Relaxed point defects in W3Mo4C5 (P-6m2)

Each is one defect in a periodic cell, named by the atoms that it adds and removes. Nearby atoms may have rearranged, and its site needn't be the most stable one. Unless it was free, the lattice is the bulk crystal's, which may come from another functional.

Cu in place of one W atom (C45CuMo36W26), relaxed in r2SCAN:
108
Lattice="-8.6797 0 0 4.3399 -7.5169 0 0 0 18.9304" pbc="T T T"
W -5.764 -5.017 0
W -2.916 -5.017 0
W 0 -5.011 0
W -7.226 -2.484 0
W -4.34 -2.506 0
W -1.453 -2.484 0
W -5.802 -0.017 0
W -2.877 -0.017 0
Cu 0 0 0
C -1.449 -5.848 1.422
C 1.449 -5.848 1.422
C -5.797 -3.347 1.418
C -2.882 -3.347 1.418
C 0 -3.339 1.422
C -4.34 -0.823 1.418
C -4.34 -5.754 1.482
C -7.153 -0.881 1.482
C -1.527 -0.881 1.482
Mo 0 0 2.716
Mo -1.445 -7.516 2.816
Mo 1.445 -7.516 2.816
Mo -2.892 -5.011 2.816
Mo 0 -5.011 2.802
Mo 2.892 -5.011 2.816
Mo -4.34 -2.506 2.813
Mo -1.447 -2.507 2.816
Mo 1.447 -2.507 2.816
Mo -4.34 -5.849 5.216
Mo -1.444 -5.845 5.231
Mo 1.444 -5.845 5.231
Mo -5.784 -3.339 5.234
Mo -2.896 -3.339 5.234
Mo 0 -3.344 5.231
Mo -7.236 -0.834 5.216
Mo -4.34 -0.838 5.234
Mo -1.444 -0.834 5.216
C -2.894 -5.012 6.608
C 0 -5.011 6.616
C 2.894 -5.012 6.608
C -4.34 -2.506 6.614
C -1.446 -2.504 6.608
C 1.446 -2.504 6.608
C -5.788 -0.001 6.608
C -2.892 -0.001 6.608
C 0 0 6.606
W -4.34 -5.847 8.04
W -1.447 -5.847 8.043
W 1.447 -5.847 8.043
W -5.787 -3.341 8.044
W -2.893 -3.341 8.044
W 0 -3.34 8.043
W -7.234 -0.835 8.04
W -4.34 -0.835 8.044
W -1.446 -0.835 8.04
C -2.894 -5.012 9.465
C 0 -5.011 9.465
C 2.894 -5.012 9.465
C -4.34 -2.506 9.465
C -1.446 -2.505 9.465
C 1.446 -2.505 9.465
C -5.788 0 9.465
C -2.892 0 9.465
C 0 0 9.465
W -4.34 -5.847 10.89
W -1.447 -5.847 10.888
W 1.447 -5.847 10.888
W -5.787 -3.341 10.887
W -2.893 -3.341 10.887
W 0 -3.34 10.888
W -7.234 -0.835 10.89
W -4.34 -0.835 10.887
W -1.446 -0.835 10.89
C -2.894 -5.012 12.323
C 0 -5.011 12.315
C 2.894 -5.012 12.323
C -4.34 -2.506 12.316
C -1.446 -2.504 12.323
C 1.446 -2.504 12.323
C -5.788 -0.001 12.323
C -2.892 -0.001 12.323
C 0 0 12.325
Mo -4.34 -5.849 13.715
Mo -1.444 -5.845 13.7
Mo 1.444 -5.845 13.7
Mo -5.784 -3.339 13.696
Mo -2.896 -3.339 13.696
Mo 0 -3.344 13.7
Mo -7.236 -0.834 13.715
Mo -4.34 -0.838 13.696
Mo -1.444 -0.834 13.715
Mo -1.445 -7.516 16.114
Mo 1.445 -7.516 16.114
Mo -2.892 -5.011 16.114
Mo 0 -5.011 16.129
Mo 2.892 -5.011 16.114
Mo -4.34 -2.506 16.117
Mo -1.447 -2.507 16.114
Mo 1.447 -2.507 16.114
Mo 0 0 16.214
C -4.34 -5.754 17.448
C -7.153 -0.881 17.448
C -1.527 -0.881 17.448
C -1.449 -5.848 17.508
C 1.449 -5.848 17.508
C -5.797 -3.347 17.513
C -2.882 -3.347 17.513
C 0 -3.339 17.508
C -4.34 -0.823 17.513

Cu in place of one Mo atom (C45CuMo35W27), relaxed in r2SCAN:
108
Lattice="-8.6797 0 0 4.3399 -7.5169 0 0 0 18.9304" pbc="T T T"
W -5.785 -5.01 0.014
W -2.895 -5.01 0.014
W 0 -5.011 0.013
W -7.231 -2.505 0.014
W -4.34 -2.506 0.012
W -1.449 -2.505 0.014
W -5.786 -0.002 0.014
W -2.894 -0.002 0.014
W 0 0 0.046
C -4.34 -5.798 1.411
C -1.453 -5.85 1.441
C 1.453 -5.85 1.441
C 0 -3.334 1.441
C -7.191 -0.859 1.411
C -1.489 -0.859 1.411
C -5.801 -3.349 1.451
C -2.879 -3.349 1.451
C -4.34 -0.819 1.451
Mo -5.75 -5.016 2.829
Mo -2.93 -5.016 2.829
Mo 0 -5.011 2.809
Mo -7.219 -2.472 2.829
Mo -4.34 -2.506 2.806
Mo -1.461 -2.472 2.829
Mo -5.809 -0.029 2.829
Mo -2.871 -0.029 2.829
Cu 0 0 2.811
Mo -4.34 -5.859 5.205
Mo -1.438 -5.842 5.225
Mo 1.438 -5.842 5.225
Mo 0 -3.351 5.225
Mo -5.794 -3.345 5.22
Mo -2.886 -3.345 5.22
Mo -7.244 -0.829 5.205
Mo -4.34 -0.826 5.22
Mo -1.436 -0.829 5.205
C -5.78 -5.011 6.592
C -2.9 -5.011 6.592
C 0 -5.011 6.617
C -7.229 -2.5 6.592
C -4.34 -2.506 6.605
C -1.45 -2.5 6.592
C -5.789 -0.006 6.592
C -2.89 -0.006 6.592
C 0 0 6.631
W -4.34 -5.846 8.033
W -1.448 -5.847 8.037
W 1.448 -5.847 8.037
W -5.784 -3.34 8.037
W -2.896 -3.34 8.037
W 0 -3.34 8.037
W -7.232 -0.836 8.033
W -4.34 -0.838 8.037
W -1.447 -0.836 8.033
C -2.893 -5.011 9.458
C 0 -5.011 9.456
C 2.893 -5.011 9.458
C -4.34 -2.506 9.457
C -1.447 -2.505 9.458
C 1.447 -2.505 9.458
C -5.787 0 9.458
C -2.893 0 9.458
C 0 0 9.456
W -4.34 -5.846 10.882
W -1.447 -5.846 10.882
W 1.447 -5.846 10.882
W -5.787 -3.341 10.882
W -2.893 -3.341 10.882
W 0 -3.341 10.882
W -7.233 -0.835 10.882
W -4.34 -0.835 10.882
W -1.447 -0.835 10.882
C -2.894 -5.011 12.316
C 0 -5.011 12.315
C 2.894 -5.011 12.316
C -4.34 -2.506 12.315
C -1.447 -2.505 12.316
C 1.447 -2.505 12.316
C -5.787 0 12.316
C -2.893 0 12.316
C 0 0 12.314
Mo -4.34 -5.847 13.698
Mo -1.447 -5.847 13.7
Mo 1.447 -5.847 13.7
Mo -5.786 -3.341 13.699
Mo -2.894 -3.341 13.699
Mo 0 -3.341 13.7
Mo -7.234 -0.835 13.698
Mo -4.34 -0.836 13.699
Mo -1.446 -0.835 13.698
Mo -2.894 -5.013 16.126
Mo 0 -5.011 16.131
Mo 2.894 -5.013 16.126
Mo -4.34 -2.506 16.131
Mo -1.446 -2.504 16.126
Mo 1.446 -2.504 16.126
Mo -5.788 0 16.126
Mo -2.892 0 16.126
Mo 0 0 16.136
C -4.34 -5.853 17.519
C -1.448 -5.847 17.502
C 1.448 -5.847 17.502
C -5.786 -3.341 17.511
C -2.893 -3.341 17.511
C 0 -3.339 17.502
C -7.239 -0.832 17.519
C -4.34 -0.835 17.511
C -1.441 -0.832 17.519

Cu in place of one C atom (C44CuMo36W27), relaxed in r2SCAN:
108
Lattice="-8.6797 0 0 4.3399 -7.5169 0 0 0 18.9304" pbc="T T T"
C -1.452 -5.844 1.407
C 1.452 -5.844 1.407
C -5.786 -3.347 1.407
C -2.894 -3.347 1.407
C 0 -3.341 1.397
C -7.238 -0.832 1.407
C -4.34 -0.835 1.399
C -1.442 -0.832 1.407
Cu -4.34 -5.846 1.777
Mo 0 -5.004 2.792
Mo -4.34 -2.488 2.788
Mo -1.44 -2.509 2.792
Mo 1.44 -2.509 2.792
Mo -5.771 -0.009 2.788
Mo -2.908 -0.009 2.788
Mo -2.616 -4.851 2.964
Mo 2.616 -4.851 2.964
Mo 0 -0.32 2.964
Mo -1.433 -5.87 5.241
Mo 1.433 -5.87 5.241
Mo -4.34 -5.846 5.212
Mo -5.772 -3.317 5.241
Mo -2.907 -3.317 5.241
Mo 0 -3.341 5.21
Mo -7.206 -0.835 5.241
Mo -4.34 -0.835 5.248
Mo -1.474 -0.835 5.241
C -2.893 -5.011 6.606
C 0 -5.008 6.617
C 2.893 -5.011 6.606
C -4.34 -2.5 6.636
C -1.444 -2.507 6.617
C 1.444 -2.507 6.617
C -5.781 -0.003 6.636
C -2.898 -0.003 6.636
C 0 -0.001 6.606
W -4.34 -5.846 8.032
W -1.448 -5.844 8.047
W 1.448 -5.844 8.047
W -5.788 -3.343 8.047
W -2.891 -3.343 8.047
W 0 -3.341 8.041
W -7.236 -0.836 8.047
W -1.443 -0.836 8.047
W -4.34 -0.835 8.053
C -4.34 -7.514 9.463
C -5.784 -5.013 9.463
C -2.895 -5.013 9.463
C 0 -5.01 9.465
C -4.34 -2.506 9.467
C -1.445 -2.506 9.465
C 1.445 -2.506 9.465
C -5.787 0 9.467
C -2.893 0 9.467
W -4.34 -5.846 10.882
W -1.447 -5.847 10.885
W 1.447 -5.847 10.885
W -5.786 -3.341 10.885
W -2.894 -3.341 10.885
W 0 -3.341 10.884
W -7.233 -0.835 10.885
W -4.34 -0.835 10.886
W -1.446 -0.835 10.885
C -2.894 -5.011 12.313
C 0 -5.011 12.314
C 2.894 -5.011 12.313
C -4.34 -2.506 12.316
C -1.447 -2.506 12.314
C 1.447 -2.506 12.314
C -5.787 0 12.316
C -2.893 0 12.316
C 0 0 12.313
Mo -4.34 -5.846 13.692
Mo -1.447 -5.846 13.693
Mo 1.447 -5.846 13.693
Mo -5.787 -3.342 13.693
Mo -2.893 -3.342 13.693
Mo 0 -3.341 13.692
Mo -7.234 -0.835 13.693
Mo -4.34 -0.835 13.695
Mo -1.446 -0.835 13.693
Mo -4.34 -7.511 16.107
Mo -5.782 -5.014 16.107
Mo -2.898 -5.014 16.107
Mo 0 -5.012 16.102
Mo -7.232 -2.505 16.102
Mo -4.34 -2.505 16.105
Mo -1.447 -2.505 16.102
Mo -5.786 0 16.105
Mo -2.894 0 16.105
C -4.34 -5.846 17.499
C -1.44 -5.844 17.482
C 1.44 -5.844 17.482
C -5.792 -3.337 17.482
C -2.888 -3.337 17.482
C 0 -3.341 17.474
C -7.232 -0.842 17.482
C -4.34 -0.835 17.483
C -1.448 -0.842 17.482
W -1.452 -7.514 18.918
W 1.452 -7.514 18.918
W -2.864 -4.994 18.893
W 0 -5.009 18.914
W 2.864 -4.994 18.893
W -4.34 -2.512 18.918
W -1.445 -2.507 18.914
W 1.445 -2.507 18.914
W 0 -0.034 18.893
